Relaxed surfaces of KHf2Zr2N5 (R-3m)

Miller indices refer to the conventional cell with roughly a = 3.2 Å, c = 42.8 Å. A slab's termination, or an adsorbate's site, needn't be the most stable one. Unless it was free, the lattice is the bulk crystal's, which may come from another functional.

A (1 0 -1 10) slab (10 Hf, 5 K, 25 N and 10 Zr atoms), relaxed in r2SCAN+rVV10:
50
Lattice="3.2456 0 0 0 17.0867 0 0 0 25.7205" pbc="T T F"
K 1.623 6.286 7.655
N 0 8.701 7.824
Hf 1.623 9.891 8.095
N 0 11.749 8.166
N 0 14.809 8.175
N 0 0.938 8.28
Zr 1.623 13.244 8.29
Zr 1.623 16.406 8.419
Hf 1.623 2.545 8.471
N 0 3.891 8.461
N 1.623 10.103 10.17
K 0 7.805 10.409
Hf 0 11.407 10.441
N 1.623 13.123 10.429
Zr 0 14.812 10.529
Zr 0 0.827 10.626
N 1.623 2.537 10.569
Hf 0 4.293 10.557
N 1.623 16.367 10.577
N 1.623 5.577 10.803
N 0 11.669 12.534
Hf 1.623 12.988 12.794
Zr 1.623 16.312 12.798
N 0 0.837 12.86
Zr 1.623 2.45 12.922
N 0 4.101 12.853
Hf 1.623 5.773 12.926
K 1.623 9.381 12.86
N 0 14.66 12.867
N 0 7.092 13.186
N 1.623 13.185 14.918
Zr 0 0.847 15.095
N 1.623 2.394 15.143
Zr 0 3.95 15.192
Hf 0 14.469 15.164
N 1.623 16.225 15.151
N 1.623 5.639 15.292
Hf 0 7.355 15.279
K 0 10.956 15.312
N 1.623 8.658 15.55
Hf 1.623 16.217 17.249
Zr 1.623 2.356 17.302
N 0 14.87 17.259
N 0 0.737 17.441
Zr 1.623 5.518 17.431
N 0 3.953 17.546
N 0 7.012 17.554
Hf 1.623 8.871 17.626
N 0 10.061 17.896
K 1.623 12.475 18.065

A (0001) slab (4 Hf, 2 K, 10 N and 4 Zr atoms), relaxed in r2SCAN+rVV10:
20
Lattice="3.2456 0 0 0 5.6215 0 0 0 29.849" pbc="T T F"
K 0 0.072 7.883
N 0 1.844 9.947
N 1.623 4.71 9.896
Hf 0 3.731 10.791
Hf 1.623 0.945 10.875
N 1.623 2.82 12.285
N 0 5.61 12.311
Zr 0 1.879 13.644
Zr 1.623 4.68 13.629
N 1.623 0.937 14.924
N 0 3.748 14.924
Zr 1.623 2.816 16.22
Zr 0 5.616 16.205
N 0 1.886 17.538
N 1.623 4.675 17.564
Hf 1.623 0.928 18.974
Hf 0 3.764 19.058
N 0 0.03 19.902
N 1.623 2.785 19.953
K 0 1.802 21.966

A (10-17) slab (10 Hf, 5 K, 25 N and 10 Zr atoms), relaxed in r2SCAN+rVV10 with the first 19 atoms held:
50
Lattice="3.2456 0 0 -1.6228 15.7222 0 0 0 28.3987" pbc="T T F"
Zr 0 5.302 11.967
N 1.623 6.944 12.244
Hf 0 8.613 12.509
K 0 12.205 12.922
N 1.623 14.523 12.889
N 1.623 9.887 12.955
Hf 1.623 0.074 13.335
N 0 1.743 13.6
Zr 1.623 3.385 13.877
N 0 4.93 14.199
Zr 1.623 6.475 14.521
N 0 8.117 14.798
Hf 1.623 9.786 15.063
N 0 15.695 15.444
N 0 11.059 15.51
K 1.623 13.377 15.477
Hf 0 1.246 15.89
N 1.623 2.916 16.155
Zr 0 4.558 16.432
K 0 10.88 6.19
N 1.623 12.524 7.57
Hf 0 13.597 8.205
N 1.623 15.327 8.591
Zr 1.623 1.07 8.944
N 0 2.62 9.06
Zr 1.623 4.155 9.548
N 0 5.758 9.686
K 1.623 10.894 9.97
Hf 1.623 7.302 10.122
N 0 13.346 10.271
N 0 8.608 10.389
Hf 1.623 14.59 10.784
N 1.623 0.578 11.031
Zr 0 2.247 11.38
N 1.623 3.769 11.683
N 1.623 6.094 16.72
Zr 0 7.61 17.005
N 1.623 9.246 17.356
Hf 0 11.034 17.633
N 0 1.278 18.009
N 1.623 12.229 18.092
Hf 1.623 2.568 18.255
K 0 14.733 18.647
N 0 4.108 18.728
Zr 1.623 5.693 18.849
N 0 7.218 19.303
Zr 1.623 8.822 19.446
N 0 10.191 19.782
Hf 1.623 12.037 20.223
N 0 13.049 20.684

A (10-17) slab (20 Hf, 10 K, 50 N and 20 Zr atoms), relaxed in r2SCAN+rVV10:
100
Lattice="6.4911 0 0 -1.6228 15.7222 0 0 0 28.3326" pbc="T T F"
N 1.623 4.071 7.914
Zr 0.057 5.387 8.224
Zr 3.192 5.387 8.222
N 1.623 6.977 8.435
N 4.868 7.001 8.427
K 0.002 12.238 8.527
K 3.245 12.238 8.532
Hf -0.014 8.516 8.877
Hf 3.26 8.513 8.878
N 1.623 9.858 9.081
N 4.869 9.87 9.086
N 1.622 14.528 9.096
N 4.869 14.527 9.097
Hf 0 15.666 9.504
Hf 3.246 15.67 9.515
N -0.017 1.768 9.813
N 3.263 1.769 9.815
Zr 1.624 3.221 9.843
Zr 4.869 3.189 10.025
N 0.005 4.856 10.275
N 3.241 4.859 10.273
Zr 1.622 6.455 10.715
Zr 4.869 6.455 10.708
N 0.003 8.156 10.93
N 3.243 8.156 10.932
Hf 1.624 9.874 11.19
Hf 4.868 9.88 11.2
K 1.623 13.331 11.543
K 4.869 13.333 11.545
N 0 15.65 11.59
N 3.246 15.651 11.6
N 0 11.085 11.67
N 3.246 11.086 11.665
Hf 0.008 1.195 12.021
Hf 3.238 1.194 12.02
N 1.622 2.913 12.267
N 4.87 2.919 12.251
Zr 0.006 4.544 12.51
Zr 3.24 4.544 12.515
N 1.628 6.101 12.969
N 4.864 6.086 12.962
Zr -0.008 7.663 13.189
Zr 3.255 7.668 13.176
N 1.626 9.288 13.49
N 4.866 9.288 13.488
Hf 0.002 10.96 13.778
Hf 3.244 10.964 13.78
N -0.002 1.156 14.126
N 3.248 1.155 14.126
N 1.621 12.223 14.207
N 4.871 12.221 14.206
K 0 14.546 14.167
K 3.246 14.554 14.166
Hf 1.625 2.414 14.553
Hf 4.866 2.417 14.555
N 0.003 4.09 14.845
N 3.243 4.09 14.843
Zr 4.876 5.714 15.144
Zr 1.613 5.709 15.157
N 0.004 7.292 15.371
N 3.24 7.276 15.363
Zr 1.629 8.833 15.818
Zr 4.862 8.833 15.823
N -0.001 10.458 16.081
N 3.246 10.464 16.066
Hf 1.631 12.184 16.313
Hf 4.86 12.182 16.311
N 1.622 2.291 16.667
N 4.868 2.292 16.663
N 0 13.449 16.732
N 3.245 13.45 16.742
K -0.001 0.044 16.787
K 3.246 0.047 16.789
Hf 0 3.497 17.133
Hf 3.245 3.503 17.142
N 1.625 5.222 17.4
N 4.865 5.221 17.402
Zr -0.001 6.923 17.624
Zr 3.246 6.922 17.617
N 1.627 8.518 18.06
N 4.863 8.521 18.058
Zr -0.001 10.188 18.308
Zr 3.245 10.156 18.489
N 1.606 11.609 18.518
N 4.885 11.609 18.519
Hf -0.001 13.43 18.818
Hf 3.246 13.434 18.829
N -0.001 3.507 19.246
N 1.623 14.571 19.237
N 4.867 14.573 19.236
N 3.246 3.519 19.252
Hf 1.609 4.864 19.454
Hf 4.882 4.861 19.455
K 1.623 1.139 19.801
K 4.866 1.139 19.805
N 0.001 6.376 19.905
N 3.245 6.4 19.897
Zr 1.676 7.99 20.111
Zr 4.812 7.99 20.108
N 3.245 9.306 20.418

A (10-14) slab (8 Hf, 4 K, 20 N and 8 Zr atoms), relaxed in r2SCAN+rVV10:
40
Lattice="3.2456 0 0 0 14.7723 0 0 0 28.4173" pbc="T T F"
N 0 0.489 7.784
Hf 1.623 1.44 8.393
N 0 3.134 9.186
K 0 13.362 9.448
Zr 1.623 4.448 9.781
N 0 6.006 10.152
N 1.623 0.818 10.444
Zr 1.623 7.411 10.846
Hf 0 1.939 11.119
N 0 8.958 11.282
N 1.623 3.597 11.75
Hf 1.623 10.446 11.987
Zr 0 5.177 12.356
N 0 11.721 12.386
K 1.623 13.983 12.727
N 1.623 6.711 12.818
N 0 1.523 13.231
Zr 0 8.141 13.504
Hf 1.623 2.686 13.841
N 1.623 9.766 13.927
N 0 4.293 14.49
Hf 0 11.373 14.576
Zr 1.623 5.918 14.914
N 1.623 12.536 15.186
N 0 7.348 15.599
K 0 0.076 15.691
N 1.623 2.338 16.031
Zr 1.623 8.883 16.061
Hf 0 3.614 16.431
N 0 10.462 16.667
N 1.623 5.101 17.136
Hf 1.623 12.12 17.298
Zr 0 6.648 17.572
N 0 13.241 17.973
N 1.623 8.053 18.265
Zr 0 9.611 18.636
K 1.623 0.697 18.969
N 1.623 10.925 19.232
Hf 0 12.619 20.024
N 1.623 13.57 20.633

A (10-17) slab (10 Hf, 5 K, 25 N and 10 Zr atoms), relaxed in r2SCAN+rVV10 with the first 17 atoms held:
50
Lattice="3.2456 0 0 -1.6228 15.7222 0 0 0 28.0106" pbc="T T F"
Hf 0 1.246 12.025
N 1.623 2.916 12.29
Zr 0 4.558 12.567
N 1.623 6.102 12.889
Zr 0 7.647 13.211
N 1.623 9.289 13.488
Hf 0 10.958 13.753
N 0 1.146 14.133
N 1.623 12.232 14.199
K 0 14.55 14.166
Hf 1.623 2.419 14.58
N 0 4.088 14.844
Zr 1.623 5.73 15.122
N 0 7.275 15.444
Zr 1.623 8.819 15.765
N 0 10.462 16.043
Hf 1.623 12.131 16.307
N 1.623 4.087 7.975
Zr 0 5.347 8.183
N 1.623 7.021 8.438
K 0 12.269 8.543
Hf 0 8.542 8.854
N 1.623 9.881 9.069
N 1.623 14.544 9.109
Hf 0 15.687 9.521
N 0 1.793 9.812
Zr 1.623 3.221 9.854
N 0 4.903 10.282
Zr 1.623 6.502 10.722
N 0 8.164 10.909
Hf 1.623 9.873 11.185
K 1.623 13.36 11.554
N 0 15.687 11.596
N 0 11.086 11.652
N 1.623 2.295 16.687
N 0 13.407 16.739
K 0 0.02 16.783
Hf 0 3.508 17.149
N 1.623 5.227 17.395
Zr 0 6.929 17.676
N 1.623 8.508 17.98
Zr 0 10.139 18.335
N 1.623 11.564 18.519
Hf 0 13.402 18.816
N 1.623 14.544 19.226
N 0 3.52 19.256
Hf 1.623 4.865 19.461
K 1.623 1.125 19.782
N 0 6.397 19.94
Zr 1.623 7.923 20.069
